Relaxed point defects in Sb2TeS2 (R3m)

Each is one defect in a periodic cell, named by the atoms that it adds and removes. Nearby atoms may have rearranged, and its site needn't be the most stable one. Unless it was free, the lattice is the bulk crystal's, which may come from another functional.

One interstitial S atom (S21Sb20Te10, charge -1, atomic moments summing to 0.6 μB), loosely relaxed in r2SCAN+rVV10:
51
Lattice="-10.0639 3.4863 0 -4.0256 -4.6483 -9.5727 -6.0384 -5.8104 9.5727" pbc="T T T"
Te -12.102 -2.306 -7.698
Te -8.029 -2.317 -7.715
S -8.142 -6.835 -4.84
S -14.097 -3.531 -4.823
S -9.991 -3.488 -4.826
S -6.17 -3.436 -4.838
S -11.967 -0.427 -4.659
Sb -12.098 -4.767 -3.473
Sb -8.023 -4.613 -3.533
Sb -16.013 -4.657 -3.43
Sb -14.028 -1.316 -3.353
Sb -10.03 -1.276 -3.356
Sb -6.028 -1.234 -3.355
S -4.035 -2.296 -1.853
S -14.186 -5.641 -1.831
S -6.029 -5.913 -1.717
S -18.112 -5.757 -1.688
S -7.785 -2.284 -1.662
S -10.009 1.151 -1.714
S -10.132 -5.732 -1.635
S -12.375 -2.361 -1.64
Sb -12.107 -7.015 -0.111
Sb -0.073 -0.045 -0.084
Sb -8.088 -6.957 -0.011
Sb -14.145 -3.463 0.028
Sb -10.073 -3.437 -0.009
Sb -5.989 -3.398 -0.041
Sb -4.008 0.021 0.022
Sb -12.088 0.005 0.149
Sb -8.039 0.041 0.068
Sb -16.114 -6.993 0.169
Te -10.214 -8.156 1.686
Te -12.04 -4.665 1.737
Te -8.056 -4.526 1.712
Te -6.017 -1.159 1.833
Te -14.078 -1.173 1.88
Te -10.07 -1.138 1.885
Te -1.982 -1.133 1.871
Te -16.203 -4.607 1.962
S -8.078 -6.991 3.452
S -12.002 -2.435 4.824
S -8.123 -2.303 4.776
S -14.297 -5.832 4.866
S -10.101 -5.632 4.856
S -5.683 -5.612 4.9
Sb -7.987 -6.989 5.874
Sb -10.096 -3.477 6.167
Sb -5.865 -3.449 6.202
Sb -14.048 -3.511 6.261
S -7.993 -4.737 7.885
S -12.05 -4.691 7.986
